Relaxed structures from a DFT study of these cases:
- an O vacancy with added 2 H near the interface of amorphous HfO2 on amorphous In3GaZn2O8
- an O vacancy near the interface of amorphous HfO2 on amorphous In3GaZn2O8

They can include metastable forms and reference structures, such as a clean host or a free molecule. Learned potentials proposed many of the starting structures, and made any amorphous part.

A periodic cell (Ga10H2Hf40In30O159Zn20), relaxed in HSE06:
261
Lattice="11 0 0 0 11 0 0 0 26.6804" pbc="T T T"
O 5.139 3.372 0.06
O 4.299 5.872 0.337
In 1.731 9.182 0.301
H 2.103 1.442 0.442
H 4.389 0.329 0.576
Ga 0.787 4.171 0.729
O 3.62 8.463 0.677
O 10.376 5.483 0.886
In 9.599 1.889 0.98
Zn 4.715 1.844 1.125
O 0.316 7.803 1.131
O 6.702 9.911 1.25
O 7.05 5.428 1.394
Zn 6.866 7.481 1.573
In 9.803 9.383 1.827
O 1.911 5.17 1.922
O 0.793 10.247 1.877
O 0.44 2.846 2.033
Zn 5.723 4.133 1.978
Zn 7.169 0.565 2.086
In 3.652 6.599 2.117
In 4.812 9.625 2.15
In 1.721 1.138 2.211
O 8.691 7.619 2.268
O 9.157 0.307 2.413
O 6.265 2.278 2.437
In 8.824 5.267 2.414
Ga 0.702 6.501 2.438
O 3.466 2.264 2.626
O 8.986 3.187 2.787
O 5.316 7.694 2.837
O 3.104 10.524 3.019
O 2.093 7.473 3.196
O 4.635 5.08 3.329
Zn 3.009 3.972 3.358
O 10.502 5.872 3.658
O 5.747 10.821 3.658
In 1.56 9.339 3.789
Zn 4.234 0.992 3.938
Zn 7.513 2.463 3.938
In 10.925 3.541 4.028
O 10.37 9.2 3.966
O 0.646 1.316 4.244
O 7.876 5.659 4.298
In 9.879 0.208 4.5
In 9.104 7.497 4.52
In 5.725 6.552 4.676
O 1.808 4.074 4.814
O 7.97 0.739 4.95
O 7.157 8.116 4.977
In 6.584 9.983 5.377
O 3.417 1.359 5.593
O 7.006 3.12 5.703
O 9.763 3.689 5.689
O 3.77 6.912 5.686
O 1.837 9.306 5.827
Ga 8.05 4.67 5.883
In 1.48 1.151 6.267
In 2.564 5.286 6.307
O 6.251 5.504 6.378
O 4.704 9.726 6.402
O 10.621 0.074 6.503
O 9.829 7.896 6.463
Ga 3.339 8.466 6.58
Zn 5.461 3.599 6.916
Zn 0.209 9.169 6.922
Ga 4.205 0.415 6.982
In 7.602 1.466 6.953
O 7.449 10.402 7.23
O 5.54 1.575 7.424
O 8.748 5.297 7.501
O 0.969 5.53 7.539
O 3.79 4.256 7.554
In 10.538 3.982 7.696
O 0.816 2.264 7.933
Ga 9.116 7.05 7.892
O 2.675 0.3 7.963
O 9.053 2.318 8.094
Zn 6.359 6.054 8.185
O 2.837 8.086 8.313
In 10.272 0.58 8.567
O 7.518 7.571 8.732
O 6.308 4.081 8.839
O 0.419 9.747 8.827
Zn 1.439 6.738 9.018
In 7.005 9.667 9.091
O 10.355 7.034 9.272
Zn 5.418 1.335 9.439
Zn 2.118 1.923 9.36
In 2.55 9.78 9.538
In 4.295 4.464 9.588
O 5 10.402 9.585
O 7.277 1.278 9.756
In 8.002 3.369 9.768
O 10.024 4.239 9.809
O 5.268 6.416 9.841
O 9.007 10.05 9.754
O 3.967 2.45 9.904
Ga 10.457 8.8 10.249
O 2.65 5.672 10.275
O 10.417 1.199 10.519
O 1.273 8.048 10.705
O 2.292 0.439 10.759
Ga 9.788 5.91 10.775
In 7.004 7.058 10.979
In 3.789 7.193 11.123
O 1.645 2.969 11.198
O 8 5.27 11.171
O 6.611 9.063 11.161
In 8.514 0.591 11.257
O 9.147 7.664 11.337
Ga 5.135 10.13 11.536
In 10.607 3.033 11.578
O 3.536 9.144 11.555
O 8.518 2.711 11.785
Zn 0.735 0.382 11.854
In 3.546 1.916 11.929
O 4.043 4.07 12.107
In 2.028 4.79 12.117
O 10.785 9.691 12.099
O 5.407 0.88 12.23
O 10.871 5.246 12.171
O 5.404 6.747 12.549
In 1.316 8.328 12.782
Zn 8.054 4.221 12.91
O 8.047 10.697 13.022
In 9.118 8.801 13.093
O 10.83 1.527 13.161
O 2.59 6.602 13.184
Ga 4.98 5.093 13.27
O 2.621 1.013 13.576
O 5.197 9.852 13.664
O 6.397 4.09 13.798
O 10.7 7.502 13.872
O 1.239 3.946 13.963
Zn 5.876 8.051 13.97
O 7.734 7.758 14.121
Hf 6.368 0.403 14.201
Zn 3.375 10.367 14.324
O 9.199 4.622 14.421
Hf 10.982 5.595 14.376
Zn 9.797 0.746 14.689
Hf 1.199 2.043 14.686
O 2.23 8.771 14.665
O 4.33 5.296 15.009
O 5.23 1.918 15.096
Hf 3.153 6.997 15.335
O 8.096 0.433 15.388
O 0.502 10.968 15.392
Zn 8.305 6.714 15.573
O 10.446 2.448 15.66
O 4.91 7.976 15.67
Hf 5.842 3.885 15.768
O 1.5 5.935 15.825
O 2.479 2.376 16.23
O 5.88 10.746 16.167
O 10.026 5.953 16.264
O 3.129 10.716 16.282
O 7.508 2.799 16.381
Hf 9.268 3.875 16.431
O 6.98 5.433 16.389
Hf 1.377 9.744 16.656
Hf 4.365 1.19 16.838
O 7.673 7.923 17.08
Hf 5.847 8.929 17.194
Hf 7.826 0.908 17.309
O 4.686 3.381 17.341
O 2.534 7.833 17.284
O 10.825 8.287 17.381
O 0.167 4.107 17.593
Hf 0.667 6.415 17.649
O 9.513 10.667 17.676
Hf 2.042 3.303 17.912
O 8.655 4.639 18.222
O 5.978 1.259 18.299
O 9.274 2.059 18.251
Hf 7.1 6.008 18.354
O 5.33 7.373 18.408
Hf 9.073 8.793 18.356
O 4.534 9.897 18.507
O 7.265 10.024 18.516
O 1.321 10.664 18.47
O 3.39 1.869 18.671
O 2.217 5.178 18.703
O 0.92 2.126 19.124
Hf 10.522 0.549 19.236
O 6.006 4.786 19.342
Hf 3.616 8.142 19.305
Hf 5.271 2.965 19.418
Hf 10.083 3.656 19.424
O 10.706 5.862 19.497
O 8.377 7.161 19.502
O 1.505 7.704 19.72
O 10.044 9.469 20.026
Hf 5.975 10.717 20.036
Hf 2.544 0.645 20.083
O 6.841 2.364 20.502
Hf 1.562 5.774 20.614
O 4.55 1.022 20.713
O 9.863 1.922 20.712
O 8.742 4.449 20.735
O 3.651 6.611 20.651
O 2.772 9.669 20.703
O 5.175 9.047 20.86
O 0.694 0.161 20.996
O 0.511 4.001 21.016
O 4.31 3.65 21.113
Hf 9.348 6.296 21.127
Hf 0.762 9.059 21.193
O 7.405 10.639 21.4
O 2.333 1.908 21.708
O 0.152 6.96 21.879
Hf 7.532 3.395 21.986
Hf 0.355 2.147 22.077
O 8.141 7.606 22.084
Hf 4.439 5.45 22.163
O 6.453 5.106 22.346
O 2.315 5.579 22.495
Hf 4.026 9.014 22.518
Hf 4.172 2.164 22.627
Hf 8.344 9.529 22.653
O 2.068 8.495 22.798
O 10.353 9.423 22.84
O 4.159 0 23.045
O 8.866 5.333 23.063
O 5.036 7.26 23.106
O 6.21 2.249 23.272
O 8.903 2.551 23.3
O 4.1 4.026 23.616
O 0.509 0.785 23.692
Hf 7.226 6.575 23.687
O 0.436 3.273 23.802
Hf 1.406 6.816 23.779
O 7.283 8.657 24.161
O 8.654 10.843 24.333
Hf 9.728 4.157 24.508
O 3.219 1.855 24.588
Hf 7.549 1.642 24.725
O 4.078 9.068 24.657
Hf 10.732 10.278 24.738
O 10.983 5.833 24.859
Hf 3.98 0.026 25.041
O 5.763 5.72 24.974
O 2.926 6.343 24.958
O 6.029 0.182 25.2
O 0.526 8.337 25.215
Hf 1.174 1.925 25.316
O 8.431 6.283 25.425
O 8.005 3.484 25.456
O 1.988 10.638 25.517
Hf 3.859 4.404 25.584
Hf 4.634 7.376 25.62
Hf 7.347 9.78 25.975
O 10.752 0.655 26.227
O 10.579 3.18 26.226
O 2.083 3.73 26.155
Zn 6.974 4.885 26.247
Hf 10.106 7.06 26.214
O 6.334 8.034 26.438
O 9.296 9.09 26.382
O 7.943 0.999 26.671

A periodic cell (Ga10H2Hf40In30O159Zn20), relaxed in HSE06:
261
Lattice="11 0 0 0 11 0 0 0 26.6804" pbc="T T T"
O 4.31 5.791 0.335
In 1.731 9.176 0.314
H 2.096 1.415 0.366
H 4.389 0.453 0.458
Zn 5.854 1.448 0.588
Ga 0.762 4.167 0.744
O 3.591 8.393 0.679
O 10.35 5.477 0.888
In 9.565 1.86 0.993
O 0.306 7.797 1.157
O 6.573 10.194 1.203
O 6.974 5.267 1.442
Zn 6.828 7.288 1.556
In 9.858 9.344 1.843
O 0.837 10.266 1.892
O 0.439 2.813 2.015
Zn 5.503 3.876 1.991
O 1.876 5.163 1.963
In 1.851 1.18 2.138
In 3.646 6.54 2.107
In 4.804 9.568 2.117
O 8.641 7.607 2.273
O 9.18 0.252 2.415
In 8.801 5.25 2.392
O 6.276 2.091 2.513
Ga 0.708 6.518 2.481
O 3.49 2.364 2.631
Zn 7.237 0.273 2.703
O 9.013 3.174 2.774
O 5.319 7.645 2.824
O 3.16 10.544 2.968
O 2.122 7.478 3.207
O 4.606 5.039 3.353
Zn 2.95 3.955 3.452
O 10.487 5.867 3.663
Zn 4.368 1.091 3.787
In 1.642 9.364 3.81
O 5.718 10.632 3.798
Zn 7.561 2.539 3.915
In 10.913 3.505 4.015
O 10.42 9.168 3.97
O 0.657 1.34 4.245
O 7.87 5.609 4.283
In 9.947 0.174 4.521
In 9.119 7.462 4.521
In 5.721 6.468 4.657
O 7.996 0.669 4.879
O 1.762 4.002 4.924
O 7.162 8.012 5.033
O 3.467 1.299 5.489
In 6.574 9.846 5.514
O 7.023 3.076 5.68
O 9.752 3.678 5.69
O 3.798 6.849 5.766
Ga 8.048 4.649 5.878
O 1.888 9.186 5.86
In 1.525 1.313 6.227
In 2.571 5.244 6.371
O 6.24 5.422 6.369
O 10.7 0.094 6.512
O 9.835 7.931 6.454
O 4.721 9.665 6.533
Ga 3.374 8.393 6.665
Ga 4.206 0.408 6.912
In 7.631 1.437 6.899
Zn 5.466 3.549 6.924
Zn 0.242 9.182 6.915
O 7.523 10.388 7.256
O 5.569 1.524 7.402
O 8.733 5.335 7.479
O 3.78 4.163 7.584
O 0.955 5.554 7.551
In 10.511 4.003 7.701
O 2.68 0.378 7.908
O 0.826 2.327 7.926
Ga 9.104 7.097 7.88
O 9.047 2.288 8.087
Zn 6.459 6.005 8.159
O 2.949 8.07 8.468
In 10.309 0.575 8.567
O 7.513 7.603 8.714
O 6.34 4.016 8.827
O 0.476 9.732 8.838
Zn 1.368 6.708 9.061
In 7.03 9.705 9.136
O 10.325 7.038 9.266
Zn 5.423 1.306 9.421
Zn 2.109 2.018 9.374
In 2.587 9.914 9.48
In 4.347 4.426 9.612
O 4.949 10.388 9.604
O 7.28 1.182 9.78
In 8.013 3.309 9.782
O 10.001 4.236 9.802
O 5.338 6.363 9.764
O 9.057 10.043 9.762
O 3.992 2.427 9.916
O 2.691 5.661 10.237
Ga 10.48 8.787 10.268
O 10.438 1.225 10.51
In 3.79 7.348 10.685
O 1.236 7.938 10.736
O 2.281 0.494 10.751
Ga 9.763 5.911 10.777
In 6.987 7.055 11.021
O 6.57 9.059 11.146
O 1.651 3.012 11.174
O 7.981 5.265 11.172
In 8.568 0.577 11.284
O 9.127 7.663 11.339
O 3.481 9.141 11.547
In 10.622 3.054 11.61
Ga 5.101 10.128 11.57
O 8.523 2.701 11.791
Zn 0.74 0.377 11.862
In 3.549 1.932 11.944
O 4.046 4.071 12.092
In 2.046 4.834 12.093
O 10.801 9.68 12.083
O 5.399 0.882 12.24
O 10.868 5.249 12.151
O 5.263 6.797 12.46
In 1.332 8.314 12.789
Zn 8.089 4.239 12.919
O 8.046 10.666 13.024
In 9.114 8.781 13.105
O 10.811 1.509 13.158
Ga 4.98 5.139 13.221
O 2.273 6.487 13.413
O 2.608 0.998 13.565
O 5.176 9.845 13.644
O 6.407 4.154 13.766
O 1.224 3.903 13.929
O 10.669 7.546 13.909
Zn 5.816 8.023 13.94
O 7.679 7.695 14.049
Hf 6.36 0.397 14.197
Zn 3.368 10.363 14.344
O 9.267 4.636 14.4
Hf 0.074 5.637 14.37
Zn 9.796 0.731 14.712
Hf 1.192 2.038 14.681
O 2.238 8.769 14.681
O 4.339 5.316 14.972
O 5.242 1.936 15.071
O 8.081 0.438 15.387
Hf 3.121 6.97 15.364
O 0.494 10.951 15.391
Zn 8.317 6.726 15.538
O 10.447 2.432 15.674
Hf 5.85 3.91 15.733
O 4.889 7.975 15.665
O 1.53 5.846 15.923
O 5.848 10.747 16.145
O 2.482 2.392 16.215
O 10.048 5.98 16.249
O 3.12 10.737 16.294
O 7.521 2.823 16.352
Hf 9.288 3.899 16.4
O 6.983 5.453 16.369
Hf 1.377 9.743 16.661
Hf 4.358 1.224 16.814
O 7.668 7.944 17.054
Hf 5.83 8.931 17.18
Hf 7.819 0.938 17.305
O 4.7 3.401 17.315
O 2.512 7.837 17.298
O 10.816 8.304 17.389
O 0.146 4.112 17.601
Hf 0.651 6.433 17.674
O 9.5 10.684 17.671
Hf 2.022 3.321 17.897
O 8.655 4.656 18.198
O 5.961 1.272 18.275
O 9.26 2.07 18.252
Hf 7.1 6.016 18.337
Hf 9.057 8.811 18.348
O 5.324 7.378 18.405
O 4.53 9.892 18.521
O 7.251 10.039 18.514
O 1.316 10.673 18.473
O 3.383 1.899 18.663
O 2.208 5.168 18.734
O 0.914 2.136 19.117
Hf 10.514 0.559 19.229
O 6.01 4.793 19.333
Hf 3.62 8.146 19.328
Hf 5.258 2.979 19.398
Hf 10.069 3.669 19.413
O 10.701 5.875 19.506
O 8.366 7.177 19.491
O 1.507 7.709 19.738
O 10.042 9.474 20.022
Hf 5.962 10.717 20.034
Hf 2.531 0.661 20.072
O 6.842 2.362 20.457
Hf 1.556 5.775 20.629
O 4.537 1.026 20.707
O 9.847 1.933 20.693
O 8.725 4.483 20.713
O 3.652 6.607 20.665
O 2.76 9.685 20.718
O 5.16 9.05 20.879
O 0.68 0.177 20.997
O 0.485 4.009 21.025
O 4.327 3.655 21.123
Hf 9.343 6.323 21.124
Hf 0.756 9.069 21.198
O 7.379 10.637 21.425
O 2.32 1.924 21.704
Hf 7.521 3.408 21.932
O 0.15 6.974 21.888
Hf 0.327 2.155 22.071
O 8.118 7.618 22.09
Hf 4.437 5.455 22.181
O 6.456 5.116 22.355
O 2.311 5.577 22.511
Hf 4.017 9.036 22.544
Hf 4.152 2.162 22.623
Hf 8.323 9.524 22.672
O 2.062 8.508 22.822
O 10.336 9.431 22.847
O 8.892 5.37 23.049
O 4.145 0.018 23.067
O 5.002 7.263 23.145
O 6.217 2.246 23.211
O 8.938 2.554 23.213
O 4.112 4.025 23.634
O 0.487 0.799 23.694
Hf 7.242 6.559 23.71
O 0.444 3.287 23.799
Hf 1.41 6.818 23.794
O 7.258 8.649 24.196
O 8.646 10.832 24.354
Hf 9.739 4.182 24.482
Hf 7.582 1.655 24.604
O 3.197 1.879 24.602
O 4.099 9.085 24.695
Hf 10.746 10.275 24.739
O 10.986 5.838 24.873
O 5.789 5.736 24.995
O 2.922 6.332 24.979
Hf 3.94 0.047 25.083
O 6.033 0.22 25.17
O 0.506 8.334 25.238
Hf 1.135 1.946 25.317
O 7.981 3.525 25.305
O 8.427 6.301 25.437
O 1.94 10.614 25.489
Hf 3.873 4.319 25.612
Hf 4.624 7.346 25.605
Hf 7.321 9.782 25.99
O 10.699 0.658 26.227
O 10.543 3.186 26.219
O 2.067 3.735 26.175
Hf 10.088 7.054 26.226
Zn 6.875 4.734 26.286
O 9.257 9.097 26.423
O 6.289 8.086 26.536
O 7.829 1.188 26.628
O 5.274 3.282 26.672

A periodic cell (Ga10H2Hf40In30O159Zn20, charge +3, net moment 1 μB), relaxed in HSE06:
261
Lattice="11 0 0 0 11 0 0 0 26.6804" pbc="T T T"
O 5.127 3.236 0.104
In 1.695 9.282 0.233
O 4.297 5.813 0.296
H 4.577 0.412 0.711
Zn 5.946 1.5 0.653
Ga 0.753 4.124 0.718
O 3.523 8.42 0.68
O 10.413 5.455 0.9
In 9.564 1.845 0.969
O 0.343 7.834 1.103
O 6.755 10.047 1.252
O 6.989 5.288 1.417
Zn 6.809 7.344 1.458
H 3.716 2.461 1.574
O 8.749 7.471 1.658
In 9.779 9.334 1.8
O 0.464 2.669 1.923
O 1.87 5.111 1.931
O 0.762 10.218 1.924
Zn 5.647 3.99 1.986
In 4.814 9.607 2.023
In 3.653 6.591 2.054
In 1.669 1.021 2.347
O 9.2 0.256 2.417
In 8.819 5.289 2.363
Ga 0.69 6.496 2.381
O 3.338 2.341 2.46
O 6.165 2.114 2.631
Zn 7.258 0.242 2.722
O 9.038 3.193 2.751
O 5.338 7.664 2.767
O 3.126 10.561 2.967
O 2.106 7.389 3.197
O 4.611 5.038 3.298
Zn 2.929 4.075 3.364
O 10.487 5.919 3.637
O 5.717 10.595 3.745
Zn 4.44 1.077 3.758
In 1.625 9.261 3.761
Zn 7.596 2.544 3.929
O 10.326 9.078 3.917
In 10.897 3.481 4.005
O 0.619 1.312 4.254
O 7.907 5.628 4.264
In 9.92 0.085 4.549
In 5.754 6.509 4.61
In 9.23 7.382 4.688
O 1.774 3.971 4.84
O 7.265 8.06 4.839
O 7.984 0.673 4.86
O 3.465 1.311 5.399
In 6.601 9.828 5.473
O 7.038 3.097 5.689
O 9.758 3.679 5.67
O 3.804 6.85 5.662
O 1.877 9.224 5.787
Ga 8.057 4.664 5.886
In 1.538 1.225 6.237
In 2.578 5.244 6.306
O 6.285 5.504 6.348
O 4.733 9.653 6.443
O 10.707 0.047 6.499
O 9.887 7.933 6.559
Ga 3.367 8.392 6.57
Ga 4.223 0.397 6.828
In 7.627 1.43 6.91
Zn 5.489 3.576 6.903
Zn 0.33 9.159 6.983
O 7.527 10.368 7.226
O 5.561 1.525 7.349
O 3.81 4.207 7.534
O 8.79 5.318 7.47
O 0.986 5.516 7.523
In 10.547 3.974 7.688
O 2.728 0.327 7.869
O 0.847 2.275 7.918
Ga 9.148 7.05 7.955
O 9.07 2.283 8.066
Zn 6.38 6.048 8.17
O 2.85 8.064 8.308
In 10.312 0.558 8.552
O 7.53 7.564 8.739
O 6.341 4.064 8.801
O 0.507 9.754 8.864
Zn 1.464 6.702 9.027
In 7.051 9.666 9.11
Zn 2.153 1.944 9.346
O 10.406 7.005 9.3
Zn 5.416 1.281 9.358
In 2.664 9.805 9.495
In 4.329 4.451 9.574
O 5.012 10.356 9.592
O 7.281 1.206 9.719
O 9.069 10.02 9.739
In 8.01 3.325 9.755
O 10.02 4.22 9.797
O 5.286 6.403 9.831
O 4.016 2.437 9.885
O 2.676 5.63 10.279
Ga 10.526 8.777 10.258
O 10.437 1.184 10.502
O 2.344 0.442 10.725
O 1.323 7.995 10.734
Ga 9.798 5.881 10.795
In 7.008 7.043 10.995
In 3.777 7.195 11.087
In 8.528 0.552 11.232
O 1.676 2.938 11.205
O 8.008 5.248 11.195
O 6.688 9.081 11.188
O 9.165 7.636 11.322
In 10.627 3.015 11.549
O 3.576 9.139 11.566
Ga 5.178 10.106 11.552
Zn 0.757 0.344 11.772
O 8.53 2.668 11.76
In 3.61 1.893 11.903
O 4.07 4.041 12.126
In 2.057 4.756 12.133
O 10.815 9.665 12.107
O 5.468 0.861 12.242
O 10.887 5.192 12.181
O 5.391 6.76 12.542
In 1.308 8.279 12.802
Zn 8.075 4.165 12.911
O 10.872 1.502 13.139
In 9.121 8.747 13.067
O 8.176 10.722 13.07
O 2.581 6.57 13.232
Ga 5.01 5.098 13.254
O 2.711 0.967 13.577
O 5.242 9.841 13.682
O 6.427 4.114 13.819
O 10.68 7.433 13.866
O 1.26 3.879 13.984
Zn 5.858 8.023 14.02
O 7.72 7.729 14.098
Hf 6.37 0.417 14.218
O 9.287 4.409 14.435
Hf 10.989 5.52 14.384
Zn 3.432 10.289 14.367
Zn 9.737 0.617 14.485
Hf 1.29 1.936 14.608
O 2.187 8.773 14.696
O 4.362 5.318 15.007
O 5.216 1.94 15.09
Hf 3.141 6.975 15.328
O 0.48 0.059 15.419
O 8.091 0.455 15.395
O 10.335 2.461 15.569
Zn 8.309 6.808 15.604
O 4.862 8.01 15.71
Hf 5.818 3.897 15.764
O 1.488 5.912 15.842
O 2.439 2.336 16.23
O 9.971 5.956 16.245
O 5.849 10.765 16.189
O 3.14 10.682 16.328
O 7.441 2.789 16.413
O 7.098 5.369 16.39
Hf 9.127 3.943 16.524
Hf 1.343 9.75 16.653
Hf 4.343 1.219 16.823
O 7.613 7.941 17.096
Hf 7.819 0.914 17.301
O 4.614 3.428 17.338
O 2.489 7.829 17.301
O 10.798 8.285 17.336
Hf 5.81 8.973 17.274
O 0.132 4.105 17.55
Hf 0.603 6.393 17.636
O 9.526 10.687 17.675
Hf 2.024 3.308 17.897
O 9.294 2.109 18.163
O 5.944 1.297 18.284
O 8.643 4.682 18.304
Hf 9.061 8.819 18.347
Hf 7.058 6.041 18.36
O 5.28 7.316 18.391
O 7.255 10.067 18.509
O 1.37 10.621 18.485
O 3.373 1.864 18.672
O 2.177 5.198 18.7
O 4.58 9.796 18.734
O 0.898 2.116 19.064
Hf 10.536 0.527 19.246
Hf 3.482 8.06 19.186
Hf 5.196 2.984 19.404
Hf 10.111 3.656 19.433
O 6.055 4.744 19.369
O 10.687 5.844 19.514
O 8.346 7.179 19.486
O 1.449 7.71 19.75
O 10.122 9.419 19.949
Hf 2.611 0.57 20.076
Hf 6.202 10.98 20.145
O 6.781 2.264 20.483
Hf 1.529 5.768 20.627
O 3.655 6.641 20.628
O 4.543 1.064 20.75
O 9.904 1.924 20.669
O 8.771 4.434 20.781
O 2.936 9.586 20.752
O 0.742 0.117 20.991
O 0.543 3.97 21.013
O 4.28 3.707 21.114
Hf 9.3 6.328 21.135
O 7.934 10.895 21.07
Hf 0.73 9.033 21.228
O 5.793 9.568 21.603
O 2.317 1.904 21.655
Hf 7.453 3.433 21.912
O 0.106 6.97 21.892
Hf 0.365 2.11 22.05
O 8.009 7.609 22.034
Hf 4.392 5.508 22.185
O 6.415 5.159 22.336
O 2.277 5.641 22.513
Hf 8.014 9.561 22.485
Hf 4.095 2.215 22.629
Hf 4.042 9.17 22.595
O 1.993 8.563 22.849
O 10.084 9.407 22.766
O 4.025 0.119 23.143
O 8.862 5.432 23.073
O 6.162 2.271 23.222
O 8.85 2.611 23.214
O 4.855 7.325 23.214
O 4.072 4.079 23.632
O 0.537 0.673 23.715
Hf 7.204 6.598 23.71
O 0.398 3.23 23.779
Hf 1.355 6.876 23.797
O 7.139 8.65 24.174
O 8.443 10.88 24.241
Hf 9.72 4.217 24.468
Hf 7.524 1.742 24.613
O 3.177 1.966 24.58
Hf 10.409 10.25 24.617
O 3.88 9.201 24.761
O 10.91 5.922 24.897
O 5.723 5.751 24.957
O 2.809 6.306 25.024
Hf 3.965 0.181 25.162
O 5.991 0.293 25.249
O 0.491 8.522 25.23
Hf 1.087 1.904 25.286
O 7.963 3.593 25.327
O 8.348 6.346 25.465
Hf 4.51 7.378 25.537
Hf 3.839 4.316 25.617
Hf 7.247 9.765 25.945
O 10.678 0.611 26.16
O 10.529 3.172 26.184
Zn 6.935 4.928 26.233
O 2.243 0.222 26.272
O 2.1 3.545 26.279
Hf 9.994 7.119 26.307
O 9.217 9.189 26.275
O 6.146 8.126 26.474
O 7.813 1.256 26.649
